Relaxed crystal structures

Mo2TeSe3 (Pbcm), relaxed in r2SCAN+rVV10:
{"group": "Pbcm", "cell": {"a": 5.818, "b": 13.513, "c": 6.716}, "sites": [["Mo", "4c", 0.3347, 0.25, 0], ["Mo", "4d", 0.8266, 0.2505, 0.25], ["Te", "4d", 0.1634, 0.3891, 0.25], ["Se", "4d", 0.1638, 0.1314, 0.25], ["Se", "8e", 0.6644, 0.372, -0.0015]]}

HgTeSe2 (C2/m), relaxed in r2SCAN+rVV10:
{"group": "C2/m", "cell": {"a": 7.797, "b": 3.984, "c": 7.473, "beta": 109.25}, "sites": [["Hg", "2a", 0, 0, 0], ["Te", "2d", 0, 0.5, 0.5], ["Se", "4i", 0.1714, 0, 0.7654]]}

HgTeSe2 (P42/ncm), relaxed in r2SCAN+rVV10:
{"group": "P4_2/ncm", "origin": 2, "cell": {"a": 5.989, "c": 14.323}, "sites": [["Hg", "4b", 0.75, 0.25, 0.75], ["Te", "4e", 0.25, 0.25, 0.4731], ["Se", "8i", 0.005, 0.005, 0.3625]]}

HgTeSe2 (C2/m), relaxed in rev-vdW-DF2:
{"group": "C2/m", "cell": {"a": 7.755, "b": 4.019, "c": 7.455, "beta": 108.28}, "sites": [["Hg", "2a", 0, 0, 0], ["Te", "2d", 0, 0.5, 0.5], ["Se", "4i", 0.179, 0, 0.7616]]}

HgTeSe2 (P42/mmc), relaxed in rev-vdW-DF2:
{"group": "P4_2/mmc", "cell": {"a": 4.241, "c": 14.199}, "sites": [["Hg", "2e", 0, 0, 0.25], ["Te", "2b", 0.5, 0.5, 0], ["Se", "4i", 0, 0.5, 0.1332]]}
